Relaxed surfaces of Pt5PbSi (P4/mmm)

Miller indices refer to the conventional cell with roughly a = 4.0 Å, c = 7.2 Å. A slab's termination, or an adsorbate's site, needn't be the most stable one. Unless it was free, the lattice is the bulk crystal's, which may come from another functional.

A (112) slab (4 Pb, 20 Pt and 4 Si atoms), relaxed in r2SCAN:
28
Lattice="5.6486 0 0 0 9.1665 0 0 0 21.5675" pbc="T T F"
Pb 2.824 5.611 7.077
Pt 1.367 3.007 7.364
Pt 4.282 3.007 7.364
Si 2.824 1.035 7.512
Pt 0 5.673 7.484
Pt 1.416 8.191 7.709
Pt 4.232 8.191 7.709
Pt 1.406 1.279 9.47
Pt 4.242 1.279 9.47
Pt 2.824 3.994 9.633
Pb 0 3.957 9.712
Si 0 8.467 9.665
Pt 1.438 6.508 9.909
Pt 4.21 6.508 9.909
Pt 1.386 8.809 11.658
Pt 4.263 8.809 11.658
Pt 0 2.156 11.934
Pb 2.824 2.194 11.855
Si 2.824 6.85 11.903
Pt 1.418 4.871 12.098
Pt 4.231 4.871 12.098
Pt 1.408 7.126 13.859
Pt 4.241 7.126 13.859
Pt 2.824 0.477 14.084
Si 0 5.115 14.056
Pt 1.458 3.144 14.203
Pt 4.191 3.144 14.203
Pb 0 0.539 14.49

A (112) slab with O added as an adsorbate (1 O, 8 Pb, 40 Pt and 8 Si atoms), relaxed in r2SCAN with the first 28 atoms held:
57
Lattice="5.6486 9.1665 0 -5.6486 9.1665 0 0 0 21.5675" pbc="T T F"
Pb -2.824 5.611 5.827
Pb 2.824 5.611 5.827
Pt -1.367 3.007 6.114
Pt 1.367 3.007 6.114
Pt -1.367 12.173 6.114
Pt 1.367 12.173 6.114
Pt 0 5.673 6.234
Pt 0 14.84 6.234
Si -2.824 10.202 6.262
Si 2.824 10.202 6.262
Pt -4.232 8.191 6.459
Pt -1.416 8.191 6.459
Pt 1.416 8.191 6.459
Pt 4.232 8.191 6.459
Pt -4.242 10.446 8.22
Pt -1.406 10.446 8.22
Pt 1.406 10.446 8.22
Pt 4.242 10.446 8.22
Si 0 8.467 8.415
Pt -2.824 13.161 8.383
Pt 2.824 13.161 8.383
Si 0 17.633 8.415
Pb 0 3.957 8.462
Pb 0 13.123 8.462
Pt -1.438 6.508 8.659
Pt 1.438 6.508 8.659
Pt -1.438 15.675 8.659
Pt 1.438 15.675 8.659
Pt -4.262 8.806 10.414
Pt -1.397 8.823 10.389
Pt 1.397 8.823 10.389
Pt 4.262 8.806 10.414
Pt 0 2.158 10.631
Si -2.818 6.852 10.645
Si 2.818 6.852 10.645
Pb -2.807 11.349 10.572
Pb 2.807 11.349 10.572
Pt 0 11.325 10.683
Pt -1.395 4.864 10.933
Pt 1.395 4.864 10.933
Pt -1.44 14.037 10.85
Pt 1.44 14.037 10.85
Pt -1.372 7.222 12.52
Pt 1.372 7.222 12.52
Pt -4.244 7.096 12.608
Pt 4.244 7.096 12.608
Pt -2.772 9.595 12.843
Pt 2.772 9.595 12.843
Si 0 14.264 12.805
Pt -1.505 2.878 12.933
Pt 1.505 2.878 12.933
Si 0 4.678 12.891
Pt -1.457 12.308 12.959
Pt 1.457 12.308 12.959
Pb 0 0.39 13.268
Pb 0 9.832 13.308
O 0 5.968 13.874

A (112) slab (8 Pb, 40 Pt and 8 Si atoms), relaxed in r2SCAN with the first 28 atoms held:
56
Lattice="5.6486 9.1665 0 -5.6486 9.1665 0 0 0 21.5675" pbc="T T F"
Pb -2.824 5.611 5.827
Pb 2.824 5.611 5.827
Pt -1.367 3.007 6.114
Pt 1.367 3.007 6.114
Pt -1.367 12.173 6.114
Pt 1.367 12.173 6.114
Pt 0 5.673 6.234
Pt 0 14.84 6.234
Si -2.824 10.202 6.262
Si 2.824 10.202 6.262
Pt -4.232 8.191 6.459
Pt -1.416 8.191 6.459
Pt 1.416 8.191 6.459
Pt 4.232 8.191 6.459
Pt -4.242 10.446 8.22
Pt -1.406 10.446 8.22
Pt 1.406 10.446 8.22
Pt 4.242 10.446 8.22
Si 0 8.467 8.415
Pt -2.824 13.161 8.383
Pt 2.824 13.161 8.383
Si 0 17.633 8.415
Pb 0 3.957 8.462
Pb 0 13.123 8.462
Pt -1.438 6.508 8.659
Pt 1.438 6.508 8.659
Pt -1.438 15.675 8.659
Pt 1.438 15.675 8.659
Pt -4.263 8.809 10.408
Pt -1.386 8.807 10.407
Pt 1.386 8.807 10.407
Pt 4.263 8.809 10.408
Pb -2.825 11.355 10.606
Pb 2.825 11.355 10.606
Pt 0 2.156 10.681
Si -2.825 6.848 10.654
Si 2.825 6.848 10.654
Pt 0 11.316 10.69
Pt -1.418 4.868 10.847
Pt 1.418 4.868 10.847
Pt -1.418 14.034 10.846
Pt 1.418 14.034 10.846
Pt -4.242 7.127 12.609
Pt -1.408 7.127 12.61
Pt 1.408 7.127 12.61
Pt 4.242 7.127 12.609
Si 0 5.116 12.801
Pt -2.823 9.645 12.841
Pt 2.823 9.645 12.841
Si 0 14.282 12.803
Pt -1.457 3.137 12.95
Pt 1.457 3.137 12.95
Pt -1.452 12.303 12.95
Pt 1.452 12.303 12.95
Pb 0 0.542 13.24
Pb 0 9.697 13.245
